Relaxed structures: Ama2 Sr2SnS4(010) on Fd-3m ZnAl2S4(110)

1 cell of Sr2SnS4(010) on 1 of ZnAl2S4(110), with [001] along [1-10]; the film is strained by −0.1% and −3.0% in the plane and +1.4% along its normal. The learned potential PET-MAD placed the film on the substrate, for up to three pairs of terminations. DFT then relaxed up to 6 Å on each side of the interface, with the rest of the substrate held and the rest of the film rigid, and the same atoms of each slab alone.

The interface (24 Al, 80 S, 8 Sn, 16 Sr and 12 Zn atoms), relaxed in r2SCAN+rVV10:
140
Lattice="7.0583 0 0 0 9.9819 0 0 0 56" pbc="T T F"
S 7.057 0.901 6.854
S 7.054 6.536 7.335
Al 7.054 8.889 7.641
Zn 7.057 2.343 8.665
S 1.841 3.848 8.841
S 5.213 3.845 8.841
Al 1.514 6.059 9.14
Al 5.539 6.056 9.139
S 1.697 8.528 9.123
S 5.356 8.527 9.121
Zn 3.528 9.706 9.5
Al 3.527 3.751 10.464
S 3.527 6.124 10.476
S 0 1.146 10.848
S 7.056 6.344 10.85
S 3.529 1.405 10.885
Al 0 8.763 10.885
Al 1.746 1.295 12.518
Al 5.314 1.297 12.518
S 1.934 3.66 12.478
S 5.12 3.66 12.477
Zn 3.529 7.4 12.465
Zn 7.057 4.832 12.649
S 1.674 8.834 12.558
S 5.381 8.836 12.558
S 0 1.156 14.15
S 3.529 1.339 14.15
Al 3.529 3.743 14.28
Al 0 8.734 14.28
S 3.529 6.147 14.41
S 0 6.33 14.41
Zn 3.529 0 16.044
Zn 0 2.495 16.044
S 1.894 3.835 16.044
S 5.164 3.835 16.044
Al 1.765 6.239 16.044
Al 5.294 6.239 16.044
S 1.635 8.642 16.044
S 5.423 8.642 16.044
S 3.529 6.147 17.679
S 0 6.33 17.679
Al 3.529 3.743 17.809
Al 0 8.734 17.809
S 0 1.156 17.939
S 3.529 1.339 17.939
Al 1.765 1.248 19.573
Al 5.294 1.248 19.573
S 1.894 3.651 19.573
S 5.164 3.651 19.573
Zn 0 4.991 19.573
Zn 3.529 7.486 19.573
S 1.635 8.826 19.573
S 5.423 8.826 19.573
S 0 1.156 21.208
S 3.529 1.339 21.208
Al 3.529 3.743 21.338
Al 0 8.734 21.338
S 3.529 6.147 21.468
S 0 6.33 21.468
Zn 3.527 9.84 22.963
Zn 0.001 2.49 23.122
S 1.888 3.845 23.113
S 5.179 3.845 23.089
Al 1.764 6.237 23.114
Al 5.309 6.245 23.111
S 1.611 8.614 23.09
S 5.462 8.642 23.144
S 3.572 1.374 24.727
S 3.556 6.165 24.731
S 7.049 6.316 24.81
Al 3.52 3.807 24.859
Al 0.076 8.686 24.984
S 0.041 1.142 25.054
Al 1.975 1.199 26.311
Al 5.079 1.094 26.485
S 5.208 3.386 26.531
S 1.88 8.816 26.501
S 1.816 3.798 26.708
Zn 3.812 7.476 26.672
Zn 6.754 5.123 26.828
S 5.636 8.918 26.819
S 3.344 1.31 28.115
S 4.815 5.927 28.138
Al 3.611 3.804 28.199
Sr 0.827 9.192 29.188
S 6.523 1.777 29.429
S 1.65 6.453 29.526
S 3.306 3.655 30.524
Sn 4.645 1.594 30.899
Sr 4.257 6.702 30.879
S 2.988 9.847 31.278
Sn 0.706 6.595 31.727
S 6.418 8.582 31.72
Sr 1.04 2.228 31.957
S 6.36 4.726 31.975
S 5.526 1.738 33.158
S 2.483 6.642 33.369
Sr 4.172 9.286 34.026
Sr 4.387 4.278 34.174
S 2.565 1.856 34.697
S 5.529 6.847 34.803
Sr 0.98 6.847 36.061
Sn 0.891 1.856 36.387
S 6.572 3.811 36.418
S 6.571 9.883 36.42
S 3.042 4.893 36.931
S 3.042 8.801 36.928
Sn 4.42 6.847 36.961
Sr 4.509 1.857 37.286
S 2 1.856 38.546
S 6.094 6.847 38.652
Sr 0.703 4.353 39.292
Sr 0.703 9.342 39.291
S 6.094 1.856 39.931
S 2 6.847 40.037
Sr 4.509 6.847 41.295
Sn 4.42 1.856 41.622
S 3.043 3.811 41.652
S 3.042 9.883 41.654
S 6.571 4.893 42.165
Sn 0.891 6.847 42.195
S 6.572 8.801 42.162
Sr 0.98 1.857 42.521
S 5.529 1.856 43.78
S 2.565 6.847 43.886
Sr 4.172 4.32 44.541
Sr 4.355 9.269 44.464
S 2.519 1.815 45.223
S 5.631 6.707 45.232
Sr 1.05 7.283 46.502
S 6.484 9.801 46.639
Sn 0.797 1.703 46.9
S 6.356 3.586 46.954
S 3.042 5.051 47.415
Sn 4.663 6.858 47.45
S 3.284 8.809 47.408
Sr 4.285 1.577 47.655
S 1.771 1.741 49.12
S 6.398 6.876 49.059
Sr 0.856 4.45 49.181

The strained slab of Ama2 Sr2SnS4(010) alone (32 S, 8 Sn and 16 Sr atoms), relaxed in r2SCAN+rVV10:
56
Lattice="7.0583 0 0 0 9.9819 0 0 0 33.6" pbc="T T F"
Sr 0.874 9.441 6.885
S 6.392 1.866 7.015
S 1.763 6.727 6.968
Sr 4.286 6.582 8.419
Sn 4.662 1.87 8.634
S 3.048 0.052 8.671
S 3.278 3.821 8.665
S 6.356 8.588 9.124
Sn 0.788 6.696 9.184
S 6.473 4.812 9.444
Sr 1.047 2.285 9.569
S 5.629 1.732 10.852
S 2.513 6.815 10.857
Sr 4.174 9.317 11.549
Sr 4.338 4.288 11.623
S 2.56 1.86 12.205
S 5.524 6.851 12.312
Sr 0.975 6.851 13.57
Sn 0.886 1.86 13.896
S 6.567 3.815 13.926
S 6.566 9.887 13.929
S 3.037 4.897 14.439
S 3.037 8.805 14.437
Sn 4.415 6.851 14.47
Sr 4.504 1.861 14.795
S 1.995 1.86 16.054
S 6.089 6.851 16.16
Sr 0.698 4.357 16.8
Sr 0.698 9.346 16.799
S 6.089 1.86 17.44
S 1.995 6.851 17.546
Sr 4.504 6.851 18.804
Sn 4.415 1.86 19.13
S 3.038 3.815 19.16
S 3.037 9.887 19.163
S 6.566 4.897 19.673
Sn 0.886 6.851 19.704
S 6.566 8.805 19.671
Sr 0.975 1.861 20.029
S 5.524 1.86 21.288
S 2.56 6.851 21.394
Sr 4.167 4.324 22.05
Sr 4.349 9.273 21.972
S 2.514 1.819 22.731
S 5.626 6.711 22.741
Sr 1.045 7.287 24.011
S 6.479 9.805 24.147
Sn 0.792 1.707 24.408
S 6.35 3.59 24.462
S 3.037 5.054 24.923
S 3.279 8.813 24.916
Sn 4.658 6.862 24.958
Sr 4.28 1.581 25.163
S 1.766 1.744 26.629
S 6.393 6.879 26.567
Sr 0.851 4.454 26.69
